Relaxed surfaces of Ga4CoRu3 (Im-3m)

Miller indices refer to the conventional cell with roughly a = 5.9 Å. A slab's termination, or an adsorbate's site, needn't be the most stable one. Unless it was free, the lattice is the bulk crystal's, which may come from another functional.

A (110) slab (4 Co, 16 Ga and 12 Ru atoms, net moment 0.3 μB), relaxed in r2SCAN with the first 16 atoms held:
32
Lattice="5.1556 0 0 -1.7195 4.8605 0 0 0 29.1537" pbc="T T F"
Ru 0 0 11.42
Ga 2.578 0 11.42
Ga -0.86 2.43 11.42
Co 1.718 2.43 11.42
Ga 0.859 1.215 13.524
Ru 3.437 1.215 13.524
Ru -0.001 3.645 13.524
Ga 2.577 3.645 13.524
Co 0 0 15.629
Ga 2.578 0 15.629
Ga -0.86 2.43 15.629
Ru 1.718 2.43 15.629
Ga 0.859 1.215 17.734
Ru 3.437 1.215 17.734
Ru -0.001 3.645 17.734
Ga 2.577 3.645 17.734
Ga 2.578 0 7.135
Ga -0.86 2.43 7.135
Ru 1.718 2.43 7.255
Co 0 0 7.387
Ru 3.49 1.178 9.306
Ru -0.054 3.683 9.306
Ga 0.906 1.281 9.366
Ga 2.53 3.579 9.366
Ru 0 0 19.825
Ga 2.578 0 19.831
Ga -0.86 2.43 19.831
Co 1.718 2.43 19.846
Ru 3.371 1.262 21.876
Ru 0.065 3.599 21.876
Ga 0.821 1.161 22.038
Ga 2.616 3.7 22.038

A (211) slab (6 Co, 24 Ga and 18 Ru atoms), relaxed in r2SCAN:
48
Lattice="5.1556 0 0 0 8.4192 0 0 0 29.0014" pbc="T T F"
Ga 0.696 2.063 7.229
Ru 3.252 2.2 7.472
Ga 4.364 4.294 8.338
Ga 4.32 8.348 8.332
Ru 1.745 0.047 8.511
Co 1.772 4.091 8.484
Ru 0.11 6.29 9.527
Ga 2.66 6.311 9.467
Ru 5.14 2.123 9.7
Ga 2.575 2.029 9.825
Ru 3.419 4.235 10.82
Co 3.459 8.374 10.848
Ga 0.855 0.016 10.873
Ga 0.83 4.214 10.898
Ru 1.741 6.334 12.02
Ga 4.327 6.314 12.002
Ru 1.688 2.139 12.149
Ga 4.269 2.118 12.109
Ru 5.15 0.002 13.285
Ga 2.589 4.235 13.279
Co 5.144 4.213 13.285
Ga 2.578 8.416 13.284
Ga 0.887 6.31 14.439
Ru 3.41 2.1 14.538
Ru 3.461 6.31 14.464
Ga 0.828 2.1 14.563
Co 1.727 0.003 15.716
Ga 4.282 0.025 15.723
Ru 1.72 4.212 15.717
Ga 4.293 4.206 15.718
Ru 0.027 6.349 16.853
Ga 2.602 6.328 16.892
Ga 2.544 2.105 17
Ru 5.13 2.125 16.982
Ga 0.885 0.005 18.103
Ga 0.86 4.226 18.128
Ru 3.452 0.026 18.181
Co 3.412 4.165 18.153
Ga 4.296 6.239 19.176
Ru 1.732 6.333 19.302
Ru 1.606 2.081 19.475
Ga 4.211 2.102 19.534
Ru 5.126 4.257 20.491
Co 5.099 8.302 20.518
Ga 2.507 0.084 20.664
Ga 2.551 4.139 20.669
Ru 3.619 6.41 21.529
Ga 1.02 6.273 21.772

A (321) slab (8 Co, 32 Ga and 24 Ru atoms, net moment 0.1 μB), relaxed in r2SCAN with the first 24 atoms held:
64
Lattice="5.1556 0 0 -1.7167 12.86 0 0 0 26.3527" pbc="T T F"
Ru 1.719 5.052 11.188
Ga 4.297 5.052 11.188
Ga 0.86 11.482 11.188
Ru 3.438 11.482 11.188
Co 1.718 0.919 11.983
Ga 4.296 0.919 11.983
Ga 0.86 7.349 11.983
Ru 3.438 7.349 11.983
Ga 0.859 3.215 12.779
Ru 3.437 3.215 12.779
Ru 0.001 9.645 12.779
Ga 2.579 9.645 12.779
Co 0 5.512 13.574
Ga 2.578 5.512 13.574
Ga -0.858 11.942 13.574
Ru 1.719 11.942 13.574
Ru -0.001 1.378 14.37
Ga 2.577 1.378 14.37
Ga -0.859 7.808 14.37
Ru 1.719 7.808 14.37
Ru 1.718 3.675 15.165
Ga 4.296 3.675 15.165
Ga 0.86 10.105 15.165
Co 3.438 10.105 15.165
Ga -0.754 6.478 7.191
Ga 2.524 0.025 7.261
Ru 1.831 6.427 7.371
Co 0.03 0.16 7.557
Ga 4.214 2.453 7.92
Ga 0.784 8.756 7.911
Ru 1.668 2.28 8.048
Ru 3.371 8.692 8.066
Ga 0.777 4.575 8.714
Co 3.299 4.627 8.713
Ru -0.024 11.025 8.746
Ga 2.552 10.955 8.716
Ru 3.537 0.438 9.544
Ru -0.009 6.862 9.624
Ga 2.568 6.926 9.667
Ga 0.98 0.492 9.75
Ga 2.564 2.745 10.391
Ru -0.031 2.784 10.376
Ga -0.865 9.181 10.384
Co 1.693 9.21 10.382
Ga 0.852 5.966 15.938
Ru 3.452 5.96 15.953
Ga 2.569 12.345 15.95
Ru -0.001 12.365 15.97
Ga 2.582 8.296 16.626
Ga 0.871 1.807 16.704
Ru -0.023 8.275 16.734
Co 3.456 1.81 16.822
Ru 0.038 4.141 17.596
Ga 2.6 4.264 17.618
Ru 1.763 10.507 17.601
Ga -0.859 10.583 17.679
Ru 5.068 0.063 18.271
Co 1.774 6.547 18.303
Ga -0.784 6.374 18.414
Ga 0.783 12.618 18.507
Ru 2.175 2.174 18.833
Ru 3.231 8.553 18.981
Ga 4.734 2.325 19.22
Ga 0.667 8.741 19.185

A (310) slab (6 Co, 24 Ga and 18 Ru atoms), relaxed in r2SCAN with the first 16 atoms held:
48
Lattice="5.9524 0 0 -2.9762 9.4131 0 0 0 24.7747" pbc="T T F"
Ru 0 2.824 10.975
Ru 2.976 2.824 10.975
Ga -1.488 7.531 10.975
Ga 1.488 7.531 10.975
Co 0 0 11.917
Ru 2.976 0 11.917
Ga -1.488 4.707 11.917
Ga 1.488 4.707 11.917
Ga 1.488 1.883 12.858
Ga 4.464 1.883 12.858
Ru 0 6.589 12.858
Ru 2.976 6.589 12.858
Ru 0 3.765 13.799
Co 2.976 3.765 13.799
Ga -1.488 8.472 13.799
Ga 1.488 8.472 13.799
Ga 1.498 0.256 7.381
Ga 4.454 0.261 7.384
Ru 2.976 4.585 7.352
Ru 0.001 4.668 7.385
Ru 0.004 2.049 8.125
Co 2.971 2.123 8.113
Ga -1.526 6.582 8.09
Ga 1.525 6.582 8.093
Ru 0 8.426 8.956
Ru 2.976 8.487 9.07
Ga 1.484 3.839 9.2
Ga 4.469 3.837 9.198
Co -0.001 5.703 10.02
Ga 1.473 0.938 10.051
Ga 4.479 0.939 10.051
Ru 2.977 5.695 10.074
Ru 2.976 0.885 14.71
Ga -1.493 5.656 14.733
Ga 1.493 5.656 14.733
Ru 0 0.913 14.752
Ga 1.534 2.801 15.574
Ga 4.418 2.802 15.572
Co 0 7.544 15.676
Ru 2.977 7.594 15.836
Ru 0 4.567 16.624
Ru 2.976 4.605 16.577
Ga 1.528 0.009 16.693
Ga 4.425 0.008 16.692
Ru 2.978 1.925 17.433
Co -0.004 2.124 17.379
Ga -1.436 6.416 17.388
Ga 1.437 6.417 17.388
